Relaxed structures: Na(110) on Nb-ended Nb2AlC(0001) (211 MAX structure)

The metal film is strained to fit the substrate, and the learned potential PET-MAD placed it. DFT then relaxed the substrate's upper half and the film's two nearest planes, with the rest of the film rigid.

The strained film alone (24 Na atoms), relaxed in r2SCAN+rVV10:
24
Lattice="6.1979 5.3676 0 -4.6484 8.0513 0 0 0 34.7344" pbc="T T F"
Na 1.472 2.494 20.179
Na 4.452 5.157 20.196
Na 0.83 6.059 20.197
Na -2.763 6.951 20.185
Na 4.064 8.758 20.182
Na 0.455 9.663 20.172
Na -0.198 1.223 23.147
Na 2.387 7.484 23.148
Na -1.224 8.382 23.142
Na 2.876 3.905 23.197
Na -0.738 4.8 23.201
Na 1.851 11.065 23.192
Na 1.303 2.587 26.244
Na 4.402 5.271 26.244
Na 0.786 6.165 26.244
Na -2.829 7.06 26.244
Na 3.885 8.849 26.244
Na 0.27 9.743 26.244
Na -0.247 1.245 29.22
Na 2.852 3.929 29.22
Na -0.763 4.823 29.22
Na 2.336 7.507 29.22
Na -1.28 8.402 29.22
Na 1.819 11.085 29.22

The substrate's slab alone (18 Al, 18 C and 36 Nb atoms), relaxed in r2SCAN+rVV10:
72
Lattice="6.1979 5.3676 0 -4.6484 8.0513 0 0 0 34.7344" pbc="T T F"
Al 0 1.789 5.5
Al -1.549 4.473 5.5
Al 1.55 4.473 5.5
Al 4.649 4.473 5.5
Al -3.099 7.157 5.5
Al 0 7.157 5.5
Al 3.099 7.157 5.5
Al -1.549 9.841 5.5
Al 1.55 9.841 5.5
Nb 0.003 3.58 7.708
Nb 3.102 3.58 7.708
Nb -1.547 6.263 7.708
Nb 1.552 6.263 7.708
Nb 4.651 6.263 7.708
Nb -3.096 8.947 7.708
Nb 0.003 8.947 7.708
Nb 3.102 8.947 7.708
Nb 1.552 11.631 7.708
C 0.001 0 8.96
C -1.548 2.684 8.96
C 1.551 2.684 8.96
C -3.098 5.368 8.96
C 0.001 5.368 8.96
C 3.1 5.368 8.96
C -1.548 8.052 8.96
C 1.551 8.052 8.96
C 0.001 10.736 8.96
Nb 0 1.789 10.206
Nb -1.55 4.473 10.206
Nb 1.55 4.473 10.206
Nb 4.649 4.473 10.206
Nb -3.099 7.157 10.206
Nb 0 7.157 10.206
Nb 3.099 7.157 10.206
Nb -1.55 9.84 10.206
Nb 1.55 9.841 10.206
Al 0 3.578 12.439
Al 3.099 3.578 12.439
Al -1.55 6.262 12.439
Al 1.549 6.262 12.439
Al 4.648 6.262 12.439
Al -3.099 8.946 12.439
Al 0 8.946 12.439
Al 3.099 8.946 12.439
Al 1.549 11.63 12.439
Nb 0 1.787 14.69
Nb -1.549 4.471 14.69
Nb 1.55 4.471 14.69
Nb 4.649 4.471 14.69
Nb -3.099 7.155 14.69
Nb 0 7.155 14.69
Nb 3.099 7.155 14.69
Nb -1.549 9.839 14.69
Nb 1.55 9.839 14.69
C -1.549 2.682 15.952
C 1.551 2.682 15.952
C -3.098 5.366 15.952
C 0.001 5.366 15.952
C 3.1 5.366 15.952
C -4.647 8.05 15.952
C -1.549 8.05 15.952
C 1.55 8.05 15.952
C 0.001 10.733 15.952
Nb 0.001 3.577 17.129
Nb 3.1 3.577 17.129
Nb -1.548 6.26 17.129
Nb 1.551 6.26 17.129
Nb 4.65 6.26 17.129
Nb -3.098 8.944 17.129
Nb 0.001 8.944 17.129
Nb 3.1 8.944 17.129
Nb 1.551 11.628 17.129

The strained film alone (24 Na atoms), relaxed in r2SCAN+rVV10:
24
Lattice="6.1979 5.3676 0 -4.6484 8.0513 0 0 0 34.7344" pbc="T T F"
Na 1.147 2.494 19.334
Na 4.246 5.178 19.334
Na 0.631 6.073 19.334
Na -2.985 6.967 19.334
Na 3.73 8.757 19.334
Na 0.114 9.651 19.334
Na -0.402 1.153 22.31
Na 2.697 3.836 22.31
Na -0.919 4.731 22.31
Na 2.18 7.415 22.31
Na -1.435 8.309 22.31
Na 1.664 10.993 22.31
Na 1.147 2.494 25.286
Na 4.246 5.178 25.286
Na 0.631 6.073 25.286
Na -2.985 6.967 25.286
Na 3.73 8.757 25.286
Na 0.114 9.651 25.286
Na -0.402 1.153 28.263
Na 2.697 3.836 28.263
Na -0.919 4.731 28.263
Na 2.18 7.415 28.263
Na -1.435 8.309 28.263
Na 1.664 10.993 28.263
